Relaxed structures from a DFT study of CH adsorbed on Si-terminated Mo5Si3(110)

They can include metastable forms and reference structures, such as a clean host or a free molecule. Learned potentials proposed many of the starting structures, and made any amorphous part.

A slab (CHMo30Si24), relaxed in rev-vdW-DF2 with the first 21 atoms held:
56
Lattice="10.0396 0 0 -0.743 10.012 0 0 0 22.5" pbc="T T F"
Si 9.141 0.834 6
Si 7.344 2.503 6
Si 5.547 4.172 6
Si 3.75 5.84 6
Si 1.953 7.509 6
Si 0.156 9.178 6
Mo 6.842 0.161 7.01
Mo 1.4 1.508 7.01
Mo 3.248 3.498 7.01
Mo 7.846 4.845 7.01
Mo -0.346 6.835 7.01
Mo 4.251 8.183 7.01
Si 4.121 0.834 7.129
Si 0.527 4.172 7.129
Si 6.973 7.509 7.129
Mo 8.93 2.409 8.058
Mo 5.758 2.597 8.058
Mo 5.335 5.746 8.058
Mo 2.164 5.935 8.058
Mo 1.741 9.083 8.058
Mo 8.61 9.272 8.058
Mo 4.996 0.022 9.433
Si 0.795 0.83 9.399
Si 7.466 0.834 9.375
Mo 3.23 1.662 9.439
Si 3.88 4.151 9.399
Si 7.216 4.181 9.38
Mo -0.367 5.002 9.427
Mo 7.848 6.696 9.427
Si 0.27 7.513 9.38
Si 3.626 7.511 9.375
Mo 6.085 8.333 9.431
Mo 1.394 3.367 9.501
Mo 8.949 2.434 10.709
Mo 5.755 2.594 10.721
Mo 5.334 5.762 10.715
Mo 2.14 5.914 10.709
Mo 1.744 9.087 10.721
Mo 8.593 9.272 10.715
Mo 6.808 0.158 11.73
Mo 7.842 4.855 11.743
Mo -0.356 6.839 11.743
Mo 4.252 8.217 11.73
Si 4.095 0.858 11.802
Si 6.967 7.514 11.834
Mo 1.334 1.517 11.851
Mo 3.235 3.563 11.851
Si 0.463 4.231 11.944
Si 9.082 0.827 12.746
Si 7.35 2.509 12.736
Si 3.753 5.9 12.746
Si 1.947 7.503 12.736
Si 5.553 4.186 12.77
Si 0.142 9.17 12.77
C 1.608 3.168 13.102
H 1.453 3.313 14.18

A slab (CHMo30Si24), relaxed in rev-vdW-DF2 with the first 21 atoms held:
56
Lattice="10.0396 0 0 -0.743 10.012 0 0 0 22.5" pbc="T T F"
Si 9.141 0.834 6
Si 7.344 2.503 6
Si 5.547 4.172 6
Si 3.75 5.84 6
Si 1.953 7.509 6
Si 0.156 9.178 6
Mo 6.842 0.161 7.01
Mo 1.4 1.508 7.01
Mo 3.248 3.498 7.01
Mo 7.846 4.845 7.01
Mo -0.346 6.835 7.01
Mo 4.251 8.183 7.01
Si 4.121 0.834 7.129
Si 0.527 4.172 7.129
Si 6.973 7.509 7.129
Mo 8.93 2.409 8.058
Mo 5.758 2.597 8.058
Mo 5.335 5.746 8.058
Mo 2.164 5.935 8.058
Mo 1.741 9.083 8.058
Mo 8.61 9.272 8.058
Mo 5 0.013 9.43
Si 0.774 0.833 9.389
Si 7.487 0.825 9.393
Mo 3.242 1.656 9.412
Mo 1.411 3.356 9.412
Si 3.876 4.174 9.384
Si 7.219 4.162 9.387
Mo -0.357 4.987 9.43
Mo 7.845 6.684 9.43
Si 0.269 7.527 9.393
Si 3.616 7.507 9.387
Mo 6.085 8.318 9.43
Mo 5.739 2.566 10.739
Mo 5.348 5.759 10.746
Mo 2.134 5.913 10.738
Mo 8.944 2.436 10.764
Mo 1.768 9.1 10.764
Mo 8.597 9.259 10.761
Mo 6.764 0.115 11.734
Mo 3.213 3.461 11.735
Mo 7.853 4.86 11.744
Mo -0.386 6.754 11.734
Mo 4.266 8.191 11.744
Si 4.095 0.837 11.838
Mo 1.432 1.542 11.762
Si 0.531 4.146 11.838
Si 6.974 7.511 11.841
Si 9.051 0.808 12.766
Si 7.32 2.485 12.764
Si 5.533 4.161 12.759
Si 3.74 5.826 12.759
Si 1.937 7.482 12.765
Si 0.136 9.086 12.766
C 0.58 0.624 13.71
H 0.889 0.958 14.703
